Relaxed structures: P42/mnm Bi2MgO6(101) on R-3 ZnPdF6(01-12)

1 cell of Bi2MgO6(101) on 2 of ZnPdF6(01-12), with [010] along [2-1-10]; the film is strained by +0.8% and −1.8% in the plane and +0.7% along its normal. The learned potential PET-MAD placed the film on the substrate, for up to three pairs of terminations. DFT then relaxed up to 6 Å on each side of the interface, with the rest of the substrate held and the rest of the film rigid, and the same atoms of each slab alone.

The interface (24 Bi, 72 F, 12 Mg, 72 O, 12 Pd and 12 Zn atoms), relaxed in r2SCAN+rVV10:
204
Lattice="4.8644 0 0 0 10.6932 0 0 0 61.44" pbc="T T F"
F 0.698 2.516 6.646
F 0.698 7.863 6.646
F 3.981 0.674 7.789
F 3.308 3.334 7.801
F 3.981 6.021 7.789
F 3.308 8.681 7.801
Pd 4.851 2.309 8.349
Pd 4.851 7.655 8.349
Zn 2.501 4.955 8.542
Zn 2.501 10.302 8.542
F 1.531 1.282 8.875
F 0.833 3.961 8.886
F 1.531 6.629 8.875
F 0.833 9.307 8.886
F 4.111 2.07 10.162
F 4.111 7.416 10.162
F 3.252 4.756 10.334
F 3.252 10.103 10.334
F 0.893 0.148 11.448
F 0.893 5.494 11.448
F 1.63 2.868 11.475
F 1.63 8.214 11.475
Zn 4.852 1.846 12.012
Zn 4.852 7.193 12.012
Pd 2.436 4.516 12.056
Pd 2.436 9.863 12.056
F 3.228 0.827 12.604
F 3.995 3.555 12.62
F 3.228 6.174 12.604
F 3.995 8.902 12.62
F 1.665 4.279 13.793
F 1.665 9.626 13.793
F 0.767 1.618 13.885
F 0.767 6.964 13.885
F 3.301 2.342 15.058
F 4.069 5.07 15.074
F 3.301 7.688 15.058
F 4.069 10.416 15.074
Pd 0 1.381 15.632
Zn 2.432 4.055 15.632
Pd 0 6.728 15.632
Zn 2.432 9.401 15.632
F 1.563 0.421 16.205
F 0.796 3.04 16.189
F 1.563 5.768 16.205
F 0.796 8.386 16.189
F 4.097 1.145 17.378
F 4.097 6.492 17.378
F 3.2 3.83 17.47
F 3.2 9.177 17.47
F 0.869 4.555 18.643
F 0.869 9.901 18.643
F 1.636 1.936 18.659
F 1.636 7.283 18.659
Zn 0 0.921 19.216
Pd 2.432 3.594 19.216
Zn 0 6.268 19.216
Pd 2.432 8.941 19.216
F 3.995 2.634 19.79
F 3.228 5.253 19.774
F 3.995 7.981 19.79
F 3.228 10.599 19.774
F 1.665 3.358 20.963
F 1.665 8.705 20.963
F 0.767 0.697 21.055
F 0.767 6.043 21.055
F 3.301 1.421 22.228
F 4.069 4.149 22.244
F 3.301 6.767 22.228
F 4.069 9.495 22.244
Zn 2.415 8.484 22.728
Pd 0.002 0.466 22.792
Zn 2.45 3.137 22.829
Pd 0.001 5.801 22.823
F 0.792 2.129 23.33
F 1.563 4.846 23.382
F 0.799 7.456 23.356
F 1.567 10.197 23.352
F 4.113 0.246 24.533
F 3.172 8.093 24.489
F 4.191 5.568 24.629
F 3.137 3.033 24.717
F 0.728 8.908 25.609
F 1.5 1.089 25.743
F 1.636 6.287 25.906
F 0.778 3.638 25.953
Pd 2.324 8.058 26.185
F 2.925 9.825 26.436
Zn 4.817 10.676 26.421
Pd 2.343 2.642 26.452
Zn 0.042 5.294 26.65
F 3.93 7.188 26.95
F 3.894 1.659 26.961
F 3.184 4.258 27.241
F 1.665 8.147 27.955
F 1.535 2.173 28.082
O 4.601 9.883 28.209
O 0.607 5.765 28.558
Mg 4.76 7.745 28.713
O 3.819 1.851 29.802
O 3.146 7.141 29.832
Bi 2.069 5.292 29.936
Bi 4.688 10.686 30.033
O 1.517 3.397 30.34
O 0.584 8.733 30.366
O 3.814 4.773 31.092
O 3.051 10.068 31.158
Bi 4.656 2.878 31.4
Bi 2.232 8.161 31.477
O 0.772 0.969 31.594
O 1.293 6.294 31.583
O 3.163 2.212 32.736
O 3.767 7.547 32.732
Mg 2.247 0.371 32.864
Mg 4.662 5.708 32.853
O 0.649 3.871 33.049
O 1.383 9.216 33.072
O 3.167 5.112 34.154
O 3.739 10.454 34.152
Bi 2.239 3.238 34.302
Bi 4.665 8.587 34.301
O 1.285 1.394 34.403
O 0.754 6.742 34.406
O 3.72 2.612 35.668
O 3.188 7.958 35.669
Bi 4.674 0.767 35.773
Bi 2.234 6.113 35.77
O 1.271 4.254 35.89
O 0.771 9.601 35.889
O 3.166 0.115 37.087
O 3.737 5.457 37.09
Mg 4.669 3.627 37.216
Mg 2.236 8.972 37.214
O 0.736 1.797 37.338
O 1.309 7.14 37.34
O 3.204 2.998 38.538
O 3.701 8.346 38.539
Bi 2.239 1.138 38.657
Bi 4.665 6.487 38.656
O 0.754 4.643 38.761
O 1.285 9.988 38.758
O 3.72 0.512 40.023
O 3.188 5.859 40.024
Bi 2.234 4.013 40.125
Bi 4.674 9.361 40.128
O 1.271 2.154 40.245
O 0.771 7.502 40.244
O 3.737 3.358 41.445
O 3.166 8.708 41.442
Mg 4.669 1.527 41.571
Mg 2.236 6.873 41.569
O 1.309 5.04 41.695
O 0.736 10.391 41.693
O 3.204 0.899 42.894
O 3.701 6.247 42.894
Bi 4.665 4.387 43.011
Bi 2.239 9.732 43.012
O 0.754 2.543 43.116
O 1.285 7.888 43.113
O 3.188 3.759 44.379
O 3.72 9.106 44.378
Bi 2.234 1.913 44.48
Bi 4.674 7.261 44.483
O 1.271 0.055 44.6
O 0.771 5.402 44.599
O 3.737 1.258 45.8
O 3.166 6.609 45.797
Mg 2.236 4.773 45.924
Mg 4.669 10.121 45.926
O 0.736 8.291 46.048
O 1.309 2.941 46.05
O 3.701 4.147 47.249
O 3.204 9.492 47.248
Bi 4.665 2.288 47.366
Bi 2.239 7.632 47.367
O 0.754 0.444 47.471
O 1.285 5.789 47.468
O 3.188 1.66 48.734
O 3.72 7.007 48.733
Bi 4.674 5.162 48.838
Bi 2.234 10.507 48.835
O 0.771 3.303 48.954
O 1.271 8.648 48.955
O 3.745 9.836 50.118
O 3.153 4.527 50.199
Mg 2.224 2.708 50.269
Mg 4.666 8.007 50.279
O 1.306 0.886 50.36
O 0.746 6.183 50.435
O 3.676 2.023 51.524
Bi 4.701 0.196 51.633
O 3.254 7.429 51.702
O 0.816 9.051 51.737
Bi 2.241 5.551 51.808
O 1.336 3.659 52.033
O 3.371 10.19 53.035
Bi 4.477 3.034 53.145
O 3.806 4.958 53.088
O 0.807 1.237 53.201
Bi 2.147 8.452 53.184
O 1.36 6.555 53.43
Mg 2.338 0.641 54.284
O 3.357 2.283 54.62
O 1.61 9.505 54.785

The strained slab of P42/mnm Bi2MgO6(101) alone (24 Bi, 12 Mg and 72 O atoms), relaxed in r2SCAN+rVV10:
108
Lattice="4.8644 0 0 0 10.6932 0 0 0 40.32" pbc="T T F"
O 4.064 9.593 6.943
O 0.954 6.108 7.117
Mg 4.795 7.755 7.442
O 3.786 1.841 8.318
O 3.261 7.156 8.535
Bi 4.585 10.642 8.544
Bi 2.062 5.364 8.597
O 1.386 3.449 8.659
O 0.952 8.908 8.707
O 3.777 4.736 9.707
Bi 4.688 2.845 9.926
O 0.833 0.969 10.024
O 3.278 10.037 10.008
Bi 2.282 8.207 10.094
O 1.255 6.38 10.207
O 3.194 2.22 11.307
Mg 2.247 0.396 11.448
O 3.739 7.513 11.384
O 0.733 3.875 11.541
Mg 4.665 5.69 11.454
O 1.322 9.26 11.618
O 3.196 5.096 12.759
O 3.718 10.452 12.787
Bi 2.251 3.239 12.892
Bi 4.678 8.588 12.891
O 1.298 1.396 12.993
O 0.767 6.743 12.996
O 3.732 2.613 14.258
O 3.2 7.96 14.259
Bi 4.686 0.768 14.363
Bi 2.246 6.114 14.361
O 1.283 4.255 14.481
O 0.783 9.603 14.479
O 3.178 0.116 15.677
O 3.749 5.459 15.68
Mg 4.681 3.628 15.806
Mg 2.248 8.974 15.805
O 0.749 1.799 15.928
O 1.321 7.141 15.93
O 3.216 3 17.129
O 3.713 8.348 17.129
Bi 2.251 1.139 17.247
Bi 4.678 6.488 17.246
O 1.298 9.989 17.348
O 0.767 4.644 17.352
O 3.732 0.514 18.613
O 3.2 5.86 18.614
Bi 2.246 4.014 18.715
Bi 4.686 9.362 18.718
O 1.283 2.155 18.836
O 0.783 7.503 18.834
O 3.749 3.359 20.035
O 3.178 8.71 20.032
Mg 4.681 1.529 20.161
Mg 2.248 6.874 20.16
O 1.321 5.042 20.285
O 0.749 10.393 20.283
O 3.216 0.9 21.484
O 3.713 6.248 21.484
Bi 4.678 4.389 21.601
Bi 2.251 9.733 21.602
O 0.767 2.544 21.706
O 1.298 7.89 21.703
O 3.2 3.761 22.969
O 3.732 9.107 22.968
Bi 2.246 1.915 23.07
Bi 4.686 7.263 23.073
O 1.283 0.056 23.191
O 0.783 5.404 23.189
O 3.749 1.26 24.39
O 3.178 6.61 24.387
Mg 2.248 4.775 24.515
Mg 4.681 10.122 24.516
O 1.321 2.942 24.64
O 0.749 8.293 24.638
O 3.713 4.148 25.839
O 3.216 9.494 25.839
Bi 4.678 2.289 25.956
Bi 2.251 7.634 25.957
O 0.767 0.445 26.061
O 1.298 5.79 26.058
O 3.2 1.661 27.324
O 3.732 7.008 27.323
Bi 4.686 5.163 27.428
Bi 2.246 10.508 27.425
O 0.783 3.304 27.544
O 1.283 8.65 27.546
O 3.757 9.837 28.708
O 3.166 4.528 28.789
Mg 2.236 2.71 28.859
Mg 4.678 8.008 28.869
O 1.319 0.887 28.95
O 0.758 6.185 29.025
O 3.688 2.024 30.115
Bi 4.713 0.198 30.223
O 3.266 7.43 30.292
O 0.828 9.053 30.327
Bi 2.253 5.552 30.398
O 1.349 3.66 30.623
O 3.383 10.191 31.625
Bi 4.489 3.035 31.735
O 3.818 4.96 31.678
O 0.819 1.238 31.791
Bi 2.159 8.453 31.774
O 1.372 6.557 32.021
Mg 2.35 0.642 32.874
O 3.369 2.284 33.21
O 1.622 9.506 33.375

The interface (24 Bi, 72 F, 12 Mg, 72 O, 12 Pd and 12 Zn atoms), relaxed in r2SCAN+rVV10:
204
Lattice="4.8644 0 0 0 10.6932 0 0 0 61.44" pbc="T T F"
F 0.698 2.516 6.851
F 0.698 7.863 6.851
F 3.981 0.674 7.994
F 3.308 3.334 8.006
F 3.981 6.021 7.994
F 3.308 8.681 8.006
Pd 4.851 2.309 8.554
Pd 4.851 7.655 8.554
Zn 2.501 4.955 8.747
Zn 2.501 10.302 8.747
F 1.531 1.282 9.08
F 0.833 3.961 9.091
F 1.531 6.629 9.08
F 0.833 9.307 9.091
F 4.111 2.07 10.367
F 4.111 7.416 10.367
F 3.252 4.756 10.539
F 3.252 10.103 10.539
F 0.893 0.148 11.653
F 1.63 2.868 11.68
F 0.893 5.494 11.653
F 1.63 8.214 11.68
Zn 4.852 1.846 12.217
Zn 4.852 7.193 12.217
Pd 2.436 4.516 12.261
Pd 2.436 9.863 12.261
F 3.228 0.827 12.809
F 3.995 3.555 12.825
F 3.228 6.174 12.809
F 3.995 8.902 12.825
F 1.665 4.279 13.998
F 1.665 9.626 13.998
F 0.767 1.618 14.09
F 0.767 6.964 14.09
F 3.301 2.342 15.263
F 4.069 5.07 15.279
F 3.301 7.688 15.263
F 4.069 10.416 15.279
Pd 0 1.381 15.837
Zn 2.432 4.055 15.837
Pd 0 6.728 15.837
Zn 2.432 9.401 15.837
F 1.563 0.421 16.41
F 0.796 3.04 16.394
F 1.563 5.768 16.41
F 0.796 8.386 16.394
F 4.097 1.145 17.583
F 4.097 6.492 17.583
F 3.2 3.83 17.675
F 3.2 9.177 17.675
F 0.869 4.555 18.848
F 0.869 9.901 18.848
F 1.636 1.936 18.864
F 1.636 7.283 18.864
Zn 0 0.921 19.421
Pd 2.432 3.594 19.421
Zn 0 6.268 19.421
Pd 2.432 8.941 19.421
F 3.995 2.634 19.995
F 3.228 5.253 19.979
F 3.995 7.981 19.995
F 3.228 10.599 19.979
F 1.665 3.358 21.168
F 1.665 8.705 21.168
F 0.767 0.697 21.26
F 0.767 6.043 21.26
F 3.301 1.421 22.433
F 4.069 4.149 22.449
F 3.301 6.767 22.433
F 4.069 9.495 22.449
Pd 4.858 0.46 22.989
Zn 2.437 3.144 22.992
Pd 0.003 5.804 23.023
Zn 2.431 8.469 22.995
F 0.8 2.112 23.546
F 1.577 4.851 23.568
F 0.797 7.463 23.567
F 1.545 10.181 23.569
F 4.034 0.229 24.704
F 3.212 2.857 24.827
F 4.167 5.559 24.797
F 3.192 8.241 24.829
F 0.844 3.673 25.908
F 1.522 1.005 26.011
F 0.842 9.034 26.017
F 1.565 6.416 26.056
Zn 4.795 0.007 26.508
Pd 2.338 2.675 26.523
Pd 2.399 8.055 26.57
Zn 0.055 5.282 26.822
F 3.154 4.313 27.061
F 3.24 9.71 27.097
F 3.817 1.614 27.235
F 3.916 7.045 27.188
F 1.384 2.495 28.169
F 1.643 7.923 28.308
O 0.521 5.312 28.718
O 1.805 10.512 29.386
O 3.653 3.163 29.687
Bi 0.032 6.958 29.726
O 4.059 8.7 29.67
Bi 2.66 1.509 29.873
O 1.697 7.365 30.901
Mg 2.58 9.266 30.965
O 1.123 2.144 31.1
Mg 0.042 3.868 31.106
O 4.087 5.709 31.197
O 3.588 0.335 31.327
O 1.638 4.524 32.36
O 1.143 9.838 32.416
Bi 2.589 6.379 32.536
Bi 0.188 1.012 32.593
O 3.547 8.216 32.602
O 4.055 2.865 32.678
O 1.655 1.637 33.927
O 1.081 6.972 33.869
Bi 2.584 3.5 34.005
Bi 0.154 8.832 33.998
O 3.533 5.361 34.126
O 4.097 0.001 34.176
O 1.085 4.136 35.316
O 1.657 9.486 35.319
Mg 2.589 0.623 35.445
Mg 0.156 5.971 35.444
O 3.521 2.453 35.567
O 4.093 7.803 35.569
O 1.124 1.252 36.768
O 1.621 6.597 36.768
Bi 0.159 3.112 36.886
Bi 2.585 8.456 36.885
O 4.069 4.955 36.987
O 3.539 10.301 36.99
O 1.639 3.738 38.252
O 1.107 9.084 38.253
Bi 0.153 0.237 38.354
Bi 2.594 5.582 38.357
O 4.055 2.096 38.474
O 3.555 7.441 38.473
O 1.657 0.892 39.674
O 1.085 6.235 39.671
Mg 2.589 2.723 39.8
Mg 0.156 8.07 39.798
O 3.521 4.552 39.922
O 4.093 9.903 39.924
O 1.124 3.351 41.123
O 1.621 8.697 41.123
Bi 0.159 5.211 41.241
Bi 2.585 10.556 41.24
O 3.539 1.707 41.345
O 4.069 7.055 41.342
O 1.107 0.491 42.608
O 1.639 5.837 42.607
Bi 0.153 2.337 42.709
Bi 2.594 7.682 42.712
O 4.055 4.196 42.83
O 3.555 9.541 42.828
O 1.657 2.992 44.029
O 1.085 8.335 44.026
Mg 2.589 4.822 44.155
Mg 0.156 10.17 44.154
O 4.093 1.309 44.279
O 3.521 6.652 44.277
O 1.621 0.103 45.478
O 1.124 5.451 45.478
Bi 2.585 1.962 45.595
Bi 0.159 7.311 45.596
O 3.539 3.807 45.7
O 4.069 9.155 45.697
O 1.107 2.59 46.963
O 1.639 7.937 46.962
Bi 0.153 4.436 47.064
Bi 2.594 9.782 47.067
O 3.555 0.947 47.183
O 4.055 6.295 47.184
O 1.657 5.091 48.384
O 1.085 10.434 48.381
Mg 0.156 1.576 48.508
Mg 2.589 6.922 48.51
O 4.093 3.409 48.634
O 3.521 8.751 48.632
O 1.633 2.198 49.814
O 1.114 7.546 49.816
O 4.065 0.553 50.017
Bi 2.586 4.052 49.95
O 3.542 5.9 50.02
Bi 0.159 9.399 49.952
Bi 2.624 1.184 51.371
O 1.174 4.723 51.393
Bi 0.124 6.531 51.37
O 1.57 10.071 51.394
O 3.617 3.028 51.511
O 3.991 8.373 51.51
O 1.247 1.955 52.72
O 1.494 7.304 52.724
O 3.611 0.094 52.895
O 4 5.443 52.894
Mg 0.196 3.697 52.972
Mg 2.544 9.045 52.976
Bi 0.241 0.818 54.118
Bi 2.502 6.164 54.119
O 1.438 4.581 54.504
O 1.309 9.934 54.508
O 4.259 2.523 54.58
O 3.342 7.871 54.584

The strained slab of P42/mnm Bi2MgO6(101) alone (24 Bi, 12 Mg and 72 O atoms), relaxed in r2SCAN+rVV10:
108
Lattice="4.8644 0 0 0 10.6932 0 0 0 38.4" pbc="T T F"
O 0.903 5.026 6.591
O 1.87 10.372 6.59
O 3.742 2.985 6.682
O 3.892 8.331 6.682
Bi 2.698 1.389 7.058
Bi 0.073 6.736 7.058
Mg 0.116 3.85 8.191
Mg 2.655 9.197 8.192
O 1.185 2.104 8.273
O 1.585 7.451 8.274
O 3.692 0.259 8.466
O 3.943 5.605 8.465
O 1.573 4.52 9.664
O 1.2 9.867 9.664
Bi 0.211 1.022 9.803
O 4.024 2.832 9.796
Bi 2.56 6.367 9.802
O 3.612 8.177 9.796
O 1.655 1.649 11.154
Bi 2.606 3.499 11.219
O 1.118 6.997 11.156
Bi 0.166 8.846 11.218
O 4.087 0.008 11.368
O 3.548 5.355 11.368
O 1.098 4.141 12.539
O 1.67 9.491 12.543
Mg 2.602 0.628 12.668
Mg 0.168 5.976 12.667
O 3.533 2.458 12.791
O 4.106 7.808 12.793
O 1.137 1.257 13.991
O 1.634 6.602 13.991
Bi 0.172 3.117 14.11
Bi 2.598 8.461 14.109
O 4.082 4.96 14.211
O 3.551 10.306 14.214
O 1.652 3.743 15.475
O 1.12 9.09 15.476
Bi 0.166 0.242 15.578
Bi 2.607 5.588 15.58
O 4.068 2.101 15.698
O 3.568 7.447 15.696
O 1.67 0.897 16.898
O 1.098 6.24 16.894
Mg 2.602 2.728 17.023
Mg 0.168 8.075 17.022
O 3.533 4.557 17.146
O 4.106 9.908 17.148
O 1.137 3.356 18.346
O 1.634 8.702 18.346
Bi 0.172 5.217 18.465
Bi 2.598 10.561 18.464
O 3.551 1.712 18.569
O 4.082 7.06 18.566
O 1.12 0.496 19.831
O 1.652 5.842 19.83
Bi 0.166 2.342 19.933
Bi 2.607 7.687 19.935
O 4.068 4.201 20.053
O 3.568 9.546 20.051
O 1.098 8.34 21.249
O 1.67 2.997 21.253
Mg 2.602 4.827 21.378
Mg 0.168 10.175 21.377
O 4.106 1.314 21.503
O 3.533 6.657 21.501
O 1.634 0.108 22.701
O 1.137 5.456 22.701
Bi 2.598 1.967 22.819
Bi 0.172 7.316 22.82
O 3.551 3.812 22.924
O 4.082 9.16 22.921
O 1.12 2.595 24.186
O 1.652 7.942 24.185
Bi 0.166 4.441 24.288
Bi 2.607 9.787 24.29
O 3.568 0.953 24.406
O 4.068 6.3 24.408
O 1.67 5.096 25.608
O 1.098 10.439 25.604
Mg 0.168 1.581 25.732
Mg 2.602 6.927 25.733
O 4.106 3.414 25.858
O 3.533 8.756 25.856
O 1.646 2.203 27.037
O 1.127 7.551 27.039
O 4.078 0.558 27.241
Bi 2.599 4.057 27.174
O 3.555 5.905 27.244
Bi 0.172 9.404 27.176
Bi 2.637 1.19 28.595
O 1.187 4.728 28.616
Bi 0.137 6.536 28.594
O 1.583 10.076 28.617
O 3.63 3.033 28.734
O 4.004 8.378 28.734
O 1.26 1.96 29.943
O 1.507 7.309 29.948
O 3.624 0.099 30.118
O 4.013 5.448 30.118
Mg 0.209 3.702 30.196
Mg 2.557 9.05 30.199
Bi 0.254 0.823 31.341
Bi 2.515 6.169 31.342
O 1.451 4.586 31.727
O 1.322 9.939 31.732
O 4.272 2.528 31.804
O 3.355 7.876 31.808
